Relaxed point defects in IrS2 (Pnma)

Each is one defect in a periodic cell, named by the atoms that it adds and removes. Nearby atoms may have rearranged, and its site needn't be the most stable one. Unless it was free, the lattice is the bulk crystal's, which may come from another functional.

One Ir vacancy (Ir31S64, net moment 1.6 μB), relaxed in r2SCAN:
95
Lattice="0 7.1602 -5.6556 0 -14.3204 0 -19.9442 0 0" pbc="T T T"
S -7.512 -6.265 -5.404
S -7.504 -2.685 -5.401
S -7.5 0.896 -5.391
S -7.504 4.476 -5.401
S -2.796 -6.265 -5.309
Ir -13.847 -2.734 -5.292
S -2.797 -2.685 -5.309
Ir -13.878 0.896 -5.274
S -2.8 0.896 -5.309
Ir -13.847 4.525 -5.292
S -2.797 4.477 -5.309
Ir -18.396 -6.265 -5.171
Ir -18.403 -2.676 -5.179
Ir -18.392 0.896 -5.182
Ir -18.404 4.467 -5.179
S -15.245 -7.985 -4.627
S -15.245 -4.544 -4.627
S -15.215 -0.913 -4.603
S -15.215 2.704 -4.603
S -19.775 -8.054 -4.38
S -19.775 -4.476 -4.38
S -19.781 -0.889 -4.373
S -19.781 2.68 -4.373
S -9.853 -8.056 -4.062
S -9.853 -4.473 -4.062
S -9.817 -0.889 -4.075
S -9.817 2.68 -4.075
S -5.243 -8.053 -3.858
S -5.243 -4.476 -3.858
S -5.242 -0.895 -3.857
S -5.242 2.687 -3.857
Ir -8.437 -9.843 -3.255
Ir -8.443 -6.265 -3.256
Ir -8.437 -2.686 -3.255
Ir -3.9 -9.844 -3.174
Ir -3.899 -6.265 -3.174
Ir -3.9 -2.685 -3.174
Ir -8.436 0.896 -3.245
Ir -3.9 0.896 -3.174
S -12.788 -9.801 -3.126
S -12.792 -6.265 -3.094
S -12.788 -2.728 -3.126
S -12.869 0.896 -3.12
S -17.471 -9.854 -3.034
S -17.463 -6.265 -3.038
S -17.471 -2.675 -3.034
S -17.451 0.896 -3.036
S -2.453 -8.055 -2.569
S -2.453 -4.474 -2.569
S -2.454 -0.895 -2.57
S -2.454 2.686 -2.569
Ir -16.033 -8.068 -2.455
S -7.169 -8.051 -2.485
Ir -16.033 -4.462 -2.455
S -7.169 -4.478 -2.485
Ir -16.007 -0.886 -2.465
S -7.165 -0.898 -2.481
Ir -16.007 2.678 -2.465
S -7.165 2.69 -2.481
Ir -11.508 -0.921 -2.36
Ir -11.508 2.713 -2.36
Ir -11.492 -8.039 -2.313
Ir -11.492 -4.491 -2.313
S -14.68 -9.847 -1.784
S -14.635 -6.265 -1.798
S -14.68 -2.682 -1.784
S -14.622 0.896 -1.773
S -10.144 0.896 -1.552
S -10.109 -9.856 -1.549
S -10.101 -6.265 -1.52
S -10.109 -2.673 -1.549
S -0.135 -9.844 -1.24
S -0.136 -6.265 -1.238
S -0.135 -2.685 -1.24
S -0.128 0.896 -1.24
S -4.719 -9.845 -1.029
S -4.718 -6.265 -1.029
S -4.719 -2.684 -1.029
S -4.718 0.896 -1.029
Ir -1.523 -11.636 -0.422
Ir -1.525 -8.054 -0.42
Ir -1.525 -4.475 -0.42
Ir -1.523 -0.893 -0.422
S -17.059 -11.622 -0.254
S -12.454 -11.642 -0.284
Ir -6.06 -11.635 -0.347
S -17.107 -8.055 -0.298
Ir -6.059 -8.054 -0.345
S -17.108 -4.474 -0.298
Ir -6.059 -4.475 -0.345
S -17.059 -0.907 -0.254
S -12.453 -0.888 -0.284
Ir -6.06 -0.895 -0.347
S -12.43 -8.058 -0.192
S -12.43 -4.471 -0.192
